Relaxed point defects in Pb5Ti3Zr2O15 (Cmm2)

Each is one defect in a periodic cell, named by the atoms that it adds and removes. Nearby atoms may have rearranged, and its site needn't be the most stable one. Unless it was free, the lattice is the bulk crystal's, which may come from another functional.

Pb in place of one O atom (O59Pb21Ti12Zr8, charge +2), loosely relaxed in r2SCAN:
100
Lattice="-5.6129 0 -8.6532 5.6129 0 -8.6532 -2.8065 -14.0302 0" pbc="T T T"
Pb -1.577 -6.639 -16.278
O -1.27 -9.687 -15.76
O -1.662 -4.3 -15.587
Zr -2.782 -11.129 -15.486
Zr -0.037 -2.927 -15.489
O 0.12 -8.339 -13.644
O -2.748 -11.24 -13.505
O 0.029 -2.804 -13.497
O -2.904 -5.672 -13.29
Pb -0.053 -11.376 -13.124
Pb -2.863 -8.364 -13.067
Pb 0.14 -5.673 -13.075
Pb -2.762 -2.588 -13.085
Pb 0.039 -0.005 -13.112
O -1.37 -7.045 -11.552
O -4.249 -12.66 -11.478
O -1.343 -12.683 -11.512
O -4.204 -9.779 -11.537
O -1.287 -9.782 -11.516
O 1.419 -6.982 -11.528
O -1.414 -4.274 -11.463
O 1.472 -4.272 -11.47
O -1.446 -1.36 -11.532
O 1.465 -1.363 -11.5
O 1.488 -9.66 -11.37
O -4.231 -7.061 -11.438
Ti -2.691 -5.615 -11.269
O -4.187 -4.326 -11.306
Ti -0.018 -8.394 -11.233
Ti -5.585 -14.022 -11.072
Zr -2.77 -11.223 -11.13
Ti -5.57 -8.448 -11.06
Ti 2.825 -5.666 -11.103
Zr 0.014 -2.809 -11.133
Ti 2.81 -0.011 -11.072
O 0.051 -8.319 -9.414
O -2.713 -5.764 -9.394
O -0.003 -14.014 -9.302
O -5.458 -8.534 -9.31
O 2.864 -5.705 -9.329
O -2.759 -0.052 -9.302
O -2.717 -11.267 -9.153
O 2.797 -11.08 -9.177
Pb 2.397 -8.734 -9.19
Pb -4.968 -5.494 -9.216
O -0.16 -2.679 -9.171
O -5.687 -2.915 -9.14
Pb -5.588 -11.183 -8.771
Pb -2.686 -8.367 -8.794
Pb -2.763 -2.677 -8.76
Pb -0.014 -0.014 -8.751
Pb -0.056 -11.322 -8.733
Pb -0.115 -5.667 -8.743
Pb 2.794 -2.826 -8.734
Pb 5.587 -0.025 -8.676
O 1.299 -4.087 -7.368
O -1.292 -12.677 -7.161
O 1.395 -12.66 -7.155
O -6.968 -12.606 -7.23
O -4.146 -9.857 -7.181
O 1.398 -9.633 -7.172
O -4.122 -7.087 -7.176
O -1.441 -7.055 -7.178
O -4.192 -4.362 -7.179
O 4.141 -1.41 -7.192
O -4.238 -1.349 -7.166
O -4.232 -12.68 -7.144
O -1.303 -9.779 -7.138
O -1.486 -4.29 -7.135
O -1.537 -1.347 -7.147
O 1.401 -1.327 -7.147
O 1.158 -6.805 -6.9
Ti -5.659 -13.985 -6.796
Zr -2.725 -11.274 -6.774
Ti -5.354 -8.555 -6.771
Zr -0.103 -2.754 -6.768
Ti 2.822 -0.034 -6.781
Ti -0.014 -8.364 -6.7
Ti -2.8 -5.681 -6.749
Ti 2.251 -5.329 -6.342
O -5.687 -13.941 -5.021
O -2.827 -5.696 -4.968
O 2.813 -0.092 -5.002
O -0.021 -8.401 -4.929
O -2.78 -11.237 -4.785
O 0.03 -2.792 -4.787
Pb 0.062 -11.211 -4.391
Pb -2.76 -8.378 -4.409
Pb -2.852 -2.821 -4.392
Pb 0.012 -0.046 -4.398
Pb -0.087 -5.756 -4.3
O -4.271 -12.67 -2.838
O -1.347 -12.719 -2.821
O -1.282 -9.828 -2.801
O -1.413 -7.064 -2.786
O -1.466 -4.29 -2.842
O -1.447 -1.351 -2.842
O 1.469 -1.38 -2.813
Zr -2.78 -11.272 -2.562
Zr -0.007 -2.82 -2.499

Pb in place of one O atom (O59Pb21Ti12Zr8, charge +4), loosely relaxed in r2SCAN:
100
Lattice="-5.6129 0 -8.6532 5.6129 0 -8.6532 -2.8065 -14.0302 0" pbc="T T T"
O -1.454 -9.603 -15.825
O -1.625 -6.583 -15.745
Zr 0.163 -2.673 -15.516
Zr -2.807 -11.159 -15.438
O -0.067 -8.323 -13.754
O -0.094 -2.775 -13.543
O -2.838 -11.132 -13.448
Pb -0.024 -5.804 -13.25
O -2.919 -5.742 -13.286
Pb -2.867 -13.992 -13.06
Pb -0.012 -11.104 -13.095
Pb -2.755 -2.664 -13.091
Pb -2.829 -8.499 -12.979
O 1.337 -7.034 -11.703
O -1.344 -12.619 -11.566
O 1.45 -4.281 -11.636
O -4.227 -12.684 -11.465
O -1.365 -9.736 -11.476
O 1.342 -9.741 -11.477
O -1.376 -7.031 -11.547
O -1.426 -1.363 -11.465
O 1.502 -1.372 -11.466
O -4.286 -9.762 -11.375
Ti 2.694 -5.689 -11.365
O -1.437 -4.275 -11.446
Ti 0.031 -13.917 -11.301
O -4.289 -7.037 -11.322
Ti -2.704 -5.615 -11.259
O -4.165 -4.324 -11.326
Zr 0.024 -2.839 -11.212
Ti -5.596 -14.021 -11.054
Zr -2.814 -11.217 -11.086
Ti -0.002 -8.381 -11.142
Ti -5.657 -8.401 -11.019
O 2.471 -5.889 -9.549
O 0.04 -13.905 -9.443
O -0.032 -8.258 -9.365
O -2.677 -5.768 -9.369
O -5.542 -14.01 -9.271
O -5.713 -8.284 -9.209
O 0.082 -2.817 -9.176
O -2.796 -11.296 -9.102
O 2.787 -11.271 -9.113
Pb -4.874 -5.925 -9.108
O -5.505 -2.717 -9.123
Pb 2.528 -2.049 -9.11
Pb -2.613 -8.431 -8.766
Pb 2.761 -8.352 -8.772
Pb -0.116 -5.768 -8.838
Pb -2.974 -13.978 -8.736
Pb -5.633 -11.262 -8.714
Pb 0.011 -11.32 -8.71
Pb -2.669 -2.795 -8.736
Pb 3.817 -4.591 -8.53
O -1.419 -9.744 -7.176
O -4.187 -7.009 -7.173
O 4.135 -1.417 -7.191
O 1.453 -1.312 -7.178
O -4.191 -12.72 -7.108
O 1.429 -12.722 -7.111
O -6.882 -12.589 -7.08
O -1.269 -12.633 -7.071
O -4.329 -9.817 -7.094
O 1.262 -9.801 -7.121
O -1.448 -7.061 -7.127
O 1.235 -7.11 -7.069
O -4.124 -4.283 -7.135
O -1.378 -4.321 -7.127
O -1.428 -1.417 -7.107
O -4.122 -1.279 -7.094
O 1.745 -4.304 -6.995
Ti -5.551 -8.428 -6.873
Zr -2.776 -11.244 -6.759
Zr 0.084 -2.865 -6.793
Ti -5.559 -13.998 -6.673
Ti 0.045 -14.022 -6.686
Ti -0.076 -8.479 -6.667
Ti -2.744 -5.645 -6.7
Ti 2.421 -5.923 -6.379
O -0.061 -8.477 -4.901
O -2.746 -5.668 -4.919
O 2.859 -0.083 -4.921
O -2.763 -0.019 -4.902
O -2.743 -11.177 -4.784
O 0.037 -2.849 -4.814
Pb -2.774 -8.447 -4.456
Pb -2.721 -14.023 -4.391
Pb 0.005 -11.181 -4.354
Pb -2.721 -2.734 -4.412
Pb -0.057 -5.687 -4.233
O -4.227 -12.632 -2.917
O -1.456 -7.07 -2.86
O -1.351 -12.682 -2.773
O 1.497 -1.365 -2.823
O -1.416 -1.35 -2.842
O -1.356 -9.763 -2.737
O -1.463 -4.311 -2.624
Zr -2.802 -11.195 -2.462
Zr 0.053 -2.803 -2.452
Pb -2.782 -13.917 -0.097

Pb in place of one O atom (O59Pb21Ti12Zr8, charge -2), loosely relaxed in r2SCAN:
100
Lattice="-5.6129 0 -8.6532 5.6129 0 -8.6532 -2.8065 -14.0302 0" pbc="T T T"
Pb -1.496 -7.021 -15.781
O -0.965 -10.136 -15.573
Zr -2.764 -11.16 -15.484
O -1.867 -3.901 -15.503
Zr -0.062 -2.875 -15.476
O -2.803 -11.255 -13.489
O -0.031 -2.736 -13.48
O 0.232 -8.608 -13.44
O -3.045 -5.431 -13.338
Pb -2.797 -8.344 -13.176
Pb -0.057 -5.724 -13.218
Pb 0.017 -11.274 -13.075
Pb -0.008 -0.015 -13.1
Pb -2.832 -2.742 -13.043
O -1.403 -7.022 -11.664
O 1.403 -7.031 -11.609
O -4.244 -12.694 -11.494
O -1.332 -12.687 -11.515
O -4.29 -9.85 -11.494
O -1.34 -9.773 -11.459
O -4.243 -7.042 -11.517
O 1.448 -4.212 -11.539
O 1.423 -1.351 -11.495
O -1.483 -1.349 -11.499
O 1.349 -9.821 -11.395
O -1.495 -4.254 -11.426
O -4.201 -4.259 -11.313
Zr -2.782 -11.222 -11.16
Ti 0.001 -8.408 -11.235
Ti -2.814 -5.632 -11.204
Ti 2.717 -5.633 -11.167
Zr -0.035 -2.829 -11.156
Ti -5.563 -8.439 -11.125
Ti -2.813 -0.002 -11.073
Ti 2.796 -0.011 -11.081
O -5.462 -8.512 -9.382
O 0.07 -8.229 -9.425
O -2.83 -5.802 -9.389
O 2.512 -5.631 -9.438
O -0.034 -14.027 -9.312
O -2.803 -0.013 -9.305
O -2.676 -11.352 -9.185
O -0.131 -2.683 -9.183
O 2.938 -11.199 -9.11
Pb 2.622 -8.437 -9.134
O -5.77 -2.882 -9.092
Pb -5.379 -5.673 -9.017
Pb -5.533 -11.194 -8.758
Pb -2.702 -8.343 -8.797
Pb -0.052 -5.712 -8.802
Pb -0.004 -0.019 -8.777
Pb -0.039 -11.252 -8.746
Pb -2.79 -2.804 -8.743
Pb 2.721 -2.823 -8.724
O -4.002 -9.843 -7.364
O 1.193 -4.172 -7.383
O -1.354 -12.739 -7.205
O 1.29 -12.547 -7.161
O -1.2 -9.843 -7.161
O 1.548 -9.546 -7.152
O -1.425 -7.054 -7.188
O -4.122 -1.488 -7.173
O -1.469 -1.31 -7.205
O 4.268 -1.213 -7.152
O -7.107 -12.835 -7.125
O -4.298 -12.642 -7.127
O -4.034 -7.202 -7.094
O -4.355 -4.467 -7.126
O -1.609 -4.211 -7.146
O 1.471 -1.397 -7.128
O 1.141 -6.772 -6.944
Ti -5.652 -14.024 -6.767
Zr -2.71 -11.278 -6.786
Ti -2.841 -5.723 -6.761
Zr -0.118 -2.769 -6.774
Ti 2.83 -0.012 -6.764
Ti 0.045 -8.33 -6.731
Ti -5.272 -8.68 -6.57
Ti 2.4 -5.309 -6.467
O -0.023 -8.38 -4.953
O -2.791 -5.716 -4.984
O -2.817 -0.026 -4.995
O 2.811 -0.01 -4.991
O -2.821 -11.254 -4.807
O 0.004 -2.812 -4.795
Pb 0.049 -11.25 -4.398
Pb -2.711 -8.351 -4.395
Pb -2.873 -2.792 -4.396
Pb -0.109 -5.725 -4.341
Pb -0.014 -0.019 -4.348
O -1.332 -12.667 -2.853
O -1.345 -9.787 -2.857
O -4.206 -12.725 -2.79
O -1.425 -7.041 -2.785
O -1.491 -4.282 -2.834
O -1.495 -1.391 -2.847
O 1.385 -1.338 -2.768
Zr -2.786 -11.215 -2.464
Zr -0.047 -2.85 -2.441
Pb 0.006 -0.004 -0.049

Pb in place of one O atom (O59Pb21Ti12Zr8, charge +3, atomic moments summing to 0.7 μB), loosely relaxed in r2SCAN:
100
Lattice="-5.6129 0 -8.6532 5.6129 0 -8.6532 -2.8065 -14.0302 0" pbc="T T T"
Pb -1.415 -6.759 -16.915
O -1.298 -9.629 -15.714
O -1.525 -4.429 -15.696
Zr -2.788 -11.145 -15.47
Zr -0.035 -2.913 -15.484
O -2.784 -11.233 -13.491
O 0.124 -8.439 -13.512
O -0.001 -2.781 -13.506
O -2.895 -5.667 -13.405
Pb -0.051 -11.375 -13.079
Pb -2.892 -8.42 -13.106
Pb 0.11 -5.651 -13.136
Pb -2.783 -2.618 -13.087
Pb 0.008 -0.005 -13.091
O -1.387 -7.05 -11.616
O 1.456 -4.253 -11.563
O -4.253 -12.672 -11.468
O -1.355 -12.675 -11.486
O -4.224 -9.779 -11.536
O -1.326 -9.784 -11.501
O -4.215 -7.055 -11.477
O 1.395 -6.977 -11.539
O -1.399 -4.298 -11.524
O -1.461 -1.379 -11.481
O 1.452 -1.367 -11.483
O -4.175 -4.311 -11.357
O 1.452 -9.681 -11.324
Ti -0.05 -8.396 -11.27
Ti -2.676 -5.649 -11.325
Ti 2.772 -5.623 -11.177
Ti -5.595 -14.023 -11.064
Zr -2.792 -11.223 -11.107
Ti -5.569 -8.428 -11.089
Zr -0.001 -2.816 -11.123
Ti 2.792 -0.003 -11.054
O -2.66 -5.774 -9.451
O -0.033 -8.292 -9.425
O 2.661 -5.561 -9.376
O -0.025 -13.997 -9.281
O -5.484 -8.534 -9.321
O -2.79 -0.056 -9.286
Pb -4.83 -5.226 -9.224
O -5.598 -2.883 -9.159
O -2.752 -11.253 -9.121
O 2.814 -11.098 -9.149
Pb 2.228 -8.779 -9.149
O -0.052 -2.798 -9.137
Pb -2.729 -8.342 -8.772
Pb -2.761 -2.556 -8.76
Pb -2.799 -14.021 -8.717
Pb -0.071 -11.376 -8.732
Pb -5.607 -11.146 -8.748
Pb -0.091 -5.676 -8.75
Pb 2.749 -2.857 -8.731
O -6.951 -12.59 -7.188
O 1.34 -9.697 -7.177
O 4.133 -1.442 -7.194
O -4.226 -1.338 -7.163
O -4.218 -12.69 -7.123
O -1.297 -12.68 -7.139
O 1.404 -12.689 -7.144
O -4.184 -9.853 -7.088
O -1.333 -9.762 -7.108
O -4.272 -7.052 -7.089
O -1.464 -7.057 -7.143
O -4.115 -4.308 -7.143
O -1.44 -4.333 -7.061
O 1.402 -4.13 -7.13
O -1.525 -1.361 -7.145
O 1.399 -1.335 -7.146
O 1.308 -6.916 -7.018
Ti -5.646 -13.97 -6.771
Zr -0.084 -2.782 -6.759
Ti 2.83 -0.054 -6.775
Zr -2.727 -11.266 -6.748
Ti -0.035 -8.374 -6.7
Ti -2.773 -5.661 -6.681
Ti -5.367 -8.577 -6.626
Ti 2.492 -5.472 -6.505
O -5.666 -13.97 -4.996
O 2.836 -0.098 -4.996
O -0.006 -8.377 -4.935
O -2.803 -5.701 -4.913
O -2.798 -11.245 -4.762
O 0.009 -2.744 -4.774
Pb 0.053 -11.236 -4.388
Pb -2.736 -8.386 -4.352
Pb -2.872 -2.747 -4.42
Pb 0.005 -0.016 -4.408
Pb -0.05 -5.718 -4.319
O -4.274 -12.667 -2.806
O -1.339 -12.7 -2.813
O -1.295 -9.805 -2.819
O -1.467 -4.272 -2.833
O 1.46 -1.356 -2.82
O -1.465 -1.336 -2.819
O -1.406 -7.035 -2.734
Zr -2.779 -11.266 -2.536
Zr -0.033 -2.781 -2.545
Pb -0.015 -0.022 -0.025

Pb in place of one O atom (O59Pb21Ti12Zr8, charge +1, atomic moments summing to 0.6 μB), loosely relaxed in r2SCAN:
100
Lattice="-5.6129 0 -8.6532 5.6129 0 -8.6532 -2.8065 -14.0302 0" pbc="T T T"
Pb -1.466 -6.975 -16.151
O -1.187 -9.725 -15.645
O -1.634 -4.297 -15.622
Zr -2.767 -11.117 -15.499
Zr -0.04 -2.915 -15.497
O -2.751 -11.259 -13.511
O -0.037 -2.774 -13.506
O 0.198 -8.433 -13.417
O -2.986 -5.58 -13.339
Pb -0.056 -11.415 -13.124
Pb -2.88 -8.361 -13.095
Pb 0.097 -5.666 -13.099
Pb -2.745 -2.589 -13.114
Pb 0.022 -0.006 -13.125
O -4.208 -9.796 -11.582
O -1.395 -7.021 -11.59
O 1.423 -4.24 -11.562
O -4.256 -12.666 -11.486
O -1.344 -12.687 -11.525
O -1.307 -9.787 -11.495
O -4.215 -7.07 -11.493
O 1.414 -6.966 -11.507
O -1.473 -4.25 -11.464
O 1.455 -1.359 -11.495
O -1.453 -1.346 -11.523
O 1.484 -9.665 -11.32
Ti -0.048 -8.399 -11.277
Ti -2.739 -5.62 -11.269
O -4.268 -4.365 -11.282
Zr -2.78 -11.23 -11.143
Ti -5.566 -8.436 -11.116
Ti 2.783 -5.621 -11.126
Zr -0.009 -2.804 -11.136
Ti 2.803 -0.01 -11.059
Ti -5.591 -14.022 -11.05
O -5.416 -8.577 -9.381
O 0.016 -8.278 -9.427
O -2.791 -5.771 -9.407
O 2.685 -5.476 -9.386
O -0.018 -13.973 -9.295
O -2.767 -0.048 -9.287
O -2.68 -11.29 -9.169
O 2.872 -11.065 -9.158
Pb 2.322 -8.638 -9.231
Pb -5.084 -5.47 -9.189
O -0.145 -2.718 -9.167
O -5.713 -2.961 -9.147
Pb -5.594 -11.081 -8.774
Pb -2.701 -8.367 -8.778
Pb -0.097 -5.675 -8.758
Pb 2.826 -2.998 -8.795
Pb -0.055 -11.323 -8.746
Pb -2.75 -2.722 -8.743
Pb 0.001 -0.007 -8.741
O -4.109 -9.894 -7.252
O 1.31 -4.106 -7.306
O -1.266 -12.662 -7.174
O 1.414 -12.653 -7.173
O -6.963 -12.622 -7.217
O 1.424 -9.613 -7.16
O -1.417 -7.032 -7.176
O -4.208 -4.384 -7.171
O -4.231 -1.364 -7.179
O -1.545 -1.369 -7.165
O 4.156 -1.399 -7.203
O -4.196 -12.71 -7.127
O -1.289 -9.774 -7.136
O -1.498 -4.273 -7.138
O 1.375 -1.299 -7.118
O -4.054 -7.149 -7.042
O 1.186 -6.82 -6.947
Ti -5.646 -13.982 -6.816
Zr -2.711 -11.279 -6.768
Zr -0.088 -2.749 -6.77
Ti 2.832 -0.053 -6.811
Ti -0.005 -8.354 -6.71
Ti -2.793 -5.684 -6.729
Ti -5.241 -8.601 -6.547
Ti 2.378 -5.379 -6.455
O -5.672 -13.949 -5.035
O -2.808 -5.676 -4.953
O 2.836 -0.089 -5.026
O -0.011 -8.379 -4.935
O -2.791 -11.243 -4.78
O 0.017 -2.785 -4.783
Pb 0.061 -11.238 -4.407
Pb -2.724 -8.347 -4.356
Pb -2.852 -2.797 -4.404
Pb 0.018 -0.021 -4.398
Pb -0.08 -5.716 -4.328
O -1.507 -4.227 -2.862
O -4.268 -12.664 -2.821
O -1.348 -12.715 -2.828
O -1.285 -9.821 -2.838
O 1.467 -1.374 -2.806
O -1.451 -1.332 -2.835
O -1.401 -7.027 -2.745
Zr -2.78 -11.255 -2.535
Zr -0.014 -2.801 -2.515
Pb -0.011 -0.005 -0.014

Pb in place of one O atom (O59Pb21Ti12Zr8, charge +5, atomic moments summing to 0.9 μB), loosely relaxed in r2SCAN:
100
Lattice="-5.6129 0 -8.6532 5.6129 0 -8.6532 -2.8065 -14.0302 0" pbc="T T T"
O -1.463 -9.599 -15.853
O -1.497 -5.881 -15.726
Zr 0.146 -2.7 -15.498
Zr -2.789 -11.162 -15.431
O -0.17 -8.229 -13.862
O -0.125 -2.813 -13.517
O -2.831 -11.126 -13.441
Pb -0.107 -5.863 -13.383
O -2.882 -5.699 -13.289
Pb -0.014 -11.149 -13.082
Pb -2.701 -2.668 -13.077
Pb -2.836 -13.983 -13.041
Pb -2.847 -8.473 -12.994
O 1.327 -7.091 -11.786
O -1.329 -12.617 -11.55
O 1.464 -4.297 -11.582
O -1.356 -9.736 -11.472
O 1.346 -9.749 -11.488
O -1.38 -7.027 -11.506
O -1.427 -1.361 -11.459
O 1.486 -1.364 -11.463
O -4.215 -12.678 -11.448
O -1.481 -4.238 -11.362
Ti 0.032 -13.954 -11.292
O -4.285 -9.758 -11.333
O -4.287 -7.052 -11.313
O -4.192 -4.351 -11.313
Ti -2.709 -5.62 -11.237
Zr 0.033 -2.854 -11.215
Ti -5.591 -14.023 -11.068
Zr -2.806 -11.206 -11.072
Ti -0.016 -8.388 -11.146
Ti -5.637 -8.387 -10.951
O 2.424 -6.035 -9.624
O 0.038 -13.912 -9.413
O 0.038 -8.253 -9.363
O -5.534 -13.977 -9.274
O -2.688 -5.76 -9.331
O 0.07 -2.777 -9.16
O -2.768 -11.311 -9.084
O 2.786 -11.328 -9.116
O -5.7 -8.242 -9.131
O -5.615 -2.859 -9.088
Pb -4.889 -5.863 -9.018
Pb 2.422 -1.99 -8.986
Pb 2.632 -8.424 -8.859
Pb 3.756 -4.533 -8.904
Pb -3.032 -13.977 -8.776
Pb -2.571 -8.397 -8.775
Pb -0.095 -5.736 -8.848
Pb -5.628 -11.353 -8.746
Pb 0.017 -11.348 -8.719
Pb -2.654 -2.831 -8.748
O 1.265 -9.842 -7.166
O -1.411 -9.712 -7.152
O -4.123 -7.034 -7.184
O -1.41 -4.287 -7.15
O 4.062 -1.491 -7.166
O 1.476 -12.774 -7.083
O -4.172 -12.744 -7.09
O -6.868 -12.59 -7.09
O -4.31 -9.878 -7.063
O 1.442 -7.16 -7.055
O -1.346 -7.018 -7.135
O -4.124 -4.307 -7.124
O 1.613 -4.235 -7.05
O -1.484 -1.418 -7.118
O -4.174 -1.278 -7.075
O 1.399 -1.265 -7.117
O -1.206 -12.612 -7.036
Ti -5.505 -8.525 -6.959
Zr -2.733 -11.265 -6.76
Ti -5.569 -14.01 -6.657
Ti -0.014 -8.461 -6.691
Ti -2.718 -5.655 -6.712
Zr 0.027 -2.837 -6.741
Ti 0.066 -14.011 -6.633
Ti 2.426 -5.747 -6.406
O -0.013 -8.488 -4.931
O -2.732 -5.68 -4.927
O 2.857 -0.077 -4.871
O -2.77 -0.02 -4.884
O -2.724 -11.203 -4.775
O -0.017 -2.844 -4.765
Pb -2.706 -8.516 -4.484
Pb -2.725 -13.999 -4.38
Pb -2.717 -2.772 -4.383
Pb 0.027 -11.16 -4.34
Pb -0.041 -5.729 -4.219
O -4.226 -12.655 -2.902
O -1.441 -7.106 -2.881
O -1.346 -12.688 -2.777
Ti -2.984 -5.778 -2.823
O -1.436 -1.374 -2.809
O 1.486 -1.374 -2.769
O -1.34 -9.763 -2.712
O -1.475 -4.346 -2.673
Zr -2.795 -11.204 -2.469
Zr 0.063 -2.815 -2.484
Pb -2.783 -13.907 -0.097

Pb in place of one O atom (O59Pb21Ti12Zr8, charge -1, atomic moments summing to 0.6 μB), loosely relaxed in r2SCAN:
100
Lattice="-5.6129 0 -8.6532 5.6129 0 -8.6532 -2.8065 -14.0302 0" pbc="T T T"
Pb -1.508 -7.047 -15.943
O -1.018 -10.027 -15.566
Zr -2.768 -11.154 -15.474
O -1.805 -4.022 -15.539
Zr -0.052 -2.876 -15.478
O -2.798 -11.262 -13.487
O -0.085 -2.736 -13.485
O 0.188 -8.517 -13.393
O -3.009 -5.487 -13.31
Pb -0.062 -5.766 -13.217
Pb -0.004 -11.312 -13.066
Pb -2.834 -8.341 -13.107
Pb -2.772 -2.642 -13.09
Pb 0.001 -0.011 -13.104
O -4.265 -9.834 -11.561
O -1.404 -7.01 -11.614
O 1.422 -7.03 -11.55
O 1.409 -4.229 -11.584
O -4.259 -12.682 -11.49
O -1.339 -12.683 -11.517
O -1.357 -9.762 -11.46
O -4.228 -7.079 -11.513
O 1.428 -1.358 -11.495
O -1.47 -1.337 -11.507
O 1.354 -9.81 -11.405
O -1.547 -4.216 -11.393
O -4.295 -4.357 -11.29
Ti -0.013 -8.411 -11.231
Ti -2.802 -5.617 -11.212
Ti 2.715 -5.613 -11.158
Zr -0.034 -2.828 -11.151
Ti -5.615 -14.027 -11.059
Zr -2.791 -11.23 -11.145
Ti -5.566 -8.441 -11.12
Ti 2.791 -0.017 -11.071
O -5.422 -8.583 -9.388
O 0.071 -8.249 -9.409
O -2.883 -5.799 -9.371
O 2.53 -5.5 -9.429
O -0.04 -14.007 -9.307
O -2.796 -0.027 -9.295
O -2.682 -11.328 -9.172
Pb 2.533 -8.539 -9.205
O -0.134 -2.708 -9.176
O 2.938 -11.174 -9.122
Pb -5.27 -5.535 -9.115
O -5.756 -2.954 -9.114
Pb -0.047 -11.276 -8.751
Pb -2.735 -8.339 -8.789
Pb -0.029 -5.706 -8.784
Pb -2.757 -2.765 -8.751
Pb 0.002 -0.019 -8.762
Pb -5.554 -11.158 -8.743
Pb 2.748 -2.895 -8.748
O -4.014 -9.855 -7.315
O 1.211 -4.163 -7.34
O -7.061 -12.775 -7.153
O -1.322 -12.725 -7.203
O 1.332 -12.588 -7.173
O 1.537 -9.555 -7.164
O -1.421 -7.049 -7.179
O -4.154 -1.452 -7.173
O -1.494 -1.327 -7.2
O 4.232 -1.277 -7.196
O -4.26 -12.667 -7.119
O -1.2 -9.837 -7.149
O -4.331 -4.459 -7.131
O -1.598 -4.223 -7.139
O 1.439 -1.378 -7.13
O -4.063 -7.197 -7.043
O 1.185 -6.788 -6.936
Ti -5.646 -14.01 -6.773
Zr -2.701 -11.286 -6.777
Zr -0.116 -2.762 -6.761
Ti 2.833 -0.035 -6.792
Ti 0.033 -8.339 -6.732
Ti -2.827 -5.715 -6.748
Ti -5.247 -8.673 -6.515
Ti 2.396 -5.315 -6.431
O -5.629 -14.024 -4.998
O -0.02 -8.393 -4.958
O -2.792 -5.713 -4.973
O 2.83 -0.066 -5.012
O -2.808 -11.277 -4.796
O -0.004 -2.809 -4.782
Pb 0.049 -11.246 -4.411
Pb -2.712 -8.33 -4.377
Pb -2.871 -2.801 -4.403
Pb -0.021 -0.002 -4.373
Pb -0.106 -5.718 -4.332
O -1.349 -12.699 -2.852
O -1.333 -9.802 -2.856
O -1.523 -4.25 -2.859
O -4.232 -12.712 -2.806
O -1.412 -7.031 -2.759
O -1.486 -1.37 -2.839
O 1.426 -1.372 -2.778
Zr -2.787 -11.237 -2.487
Zr -0.042 -2.821 -2.48
Pb -2.799 -14.013 -0.042

Pb in place of one Zr atom (O60Pb21Ti12Zr7, charge -2), loosely relaxed in r2SCAN:
100
Lattice="-5.6129 0 -8.6532 5.6129 0 -8.6532 -2.8065 -14.0302 0" pbc="T T T"
O -1.198 -9.532 -16.163
O -1.377 -6.932 -15.874
O -1.478 -4.249 -15.831
Zr 0.003 -2.824 -15.464
Pb -2.704 -11.089 -15.253
O -0.062 -8.365 -13.695
O -2.785 -5.702 -13.688
O -0.007 -2.872 -13.474
Pb -2.763 -13.997 -13.064
O -3.137 -11.624 -13.064
Pb 0.108 -11.266 -13.053
Pb -2.79 -8.274 -13.085
Pb 0.012 -5.663 -13.113
Pb -2.791 -2.796 -13.054
O -4.176 -7.001 -11.614
O -1.417 -7.004 -11.598
O 1.412 -7.031 -11.568
O 1.293 -9.772 -11.519
O -1.391 -9.738 -11.491
O -4.166 -4.299 -11.509
O -1.469 -4.28 -11.501
O 1.435 -4.315 -11.514
O -1.432 -1.368 -11.492
O 1.5 -1.438 -11.488
O -4.274 -9.74 -11.419
O -1.413 -12.752 -11.341
Ti -5.58 -8.368 -11.164
Ti -0.023 -8.377 -11.18
O -4.421 -12.628 -11.115
Zr -2.784 -11.193 -11.059
Ti -2.81 -5.636 -11.138
Ti 2.805 -5.641 -11.133
Zr 0.008 -2.842 -11.136
Ti 2.793 -0.02 -11.071
Ti -2.812 -0.049 -11.026
O -0.066 -8.254 -9.424
O -5.489 -8.166 -9.42
O -2.811 -5.726 -9.376
O 2.794 -5.678 -9.368
O 2.628 -11.311 -9.265
O -2.857 -0.249 -9.271
O 2.814 -0.086 -9.306
O -5.586 -2.813 -9.155
O 0.022 -2.807 -9.158
O -2.852 -11.232 -9.047
Pb -2.792 -8.33 -8.753
Pb 2.803 -8.343 -8.777
Pb -5.6 -5.672 -8.776
Pb 0.019 -5.69 -8.757
Pb -2.767 -13.991 -8.686
Pb -5.553 -11.22 -8.729
Pb 0.194 -11.195 -8.729
Pb 2.818 -2.76 -8.703
Pb -2.822 -2.736 -8.726
O 1.226 -9.604 -7.358
O -6.9 -12.808 -7.333
O -4.255 -12.668 -7.169
O 1.275 -12.709 -7.246
O -4.243 -9.736 -7.155
O -4.164 -7 -7.21
O -1.394 -6.975 -7.209
O 1.4 -6.966 -7.206
O -4.176 -4.323 -7.153
O -1.461 -4.277 -7.156
O 1.467 -4.271 -7.178
O -1.404 -1.364 -7.15
O -1.392 -12.707 -7.091
O -1.396 -9.683 -7.077
O -4.087 -1.473 -7.074
O 1.477 -1.383 -7.12
O 4.165 -1.375 -7.103
Zr -2.772 -11.182 -6.825
Ti -0.028 -8.35 -6.765
Ti -5.572 -8.34 -6.833
Ti -2.801 -5.623 -6.786
Ti 2.819 -5.636 -6.813
Zr 0.01 -2.84 -6.818
Ti -2.8 -0.021 -6.777
Ti 0.018 -14.017 -6.723
O -5.647 -13.981 -4.982
O 0.023 -8.316 -4.979
O -2.8 -5.687 -5.01
O 0.097 -13.936 -4.93
O -2.972 -11.259 -4.815
O -0.013 -2.834 -4.836
Pb -0.004 -5.668 -4.452
Pb -2.781 -8.314 -4.427
Pb -2.806 -2.79 -4.414
Pb -0.016 -0.022 -4.393
Pb 0.146 -11.376 -4.336
O -4.324 -12.659 -2.858
O -1.396 -6.976 -2.913
O -1.42 -1.355 -2.867
O 1.465 -1.427 -2.9
O -1.45 -12.762 -2.78
O -1.389 -9.695 -2.762
O -1.48 -4.262 -2.846
Zr -2.779 -11.186 -2.556
Zr -0.001 -2.837 -2.483
Pb -2.828 -13.865 -0.086
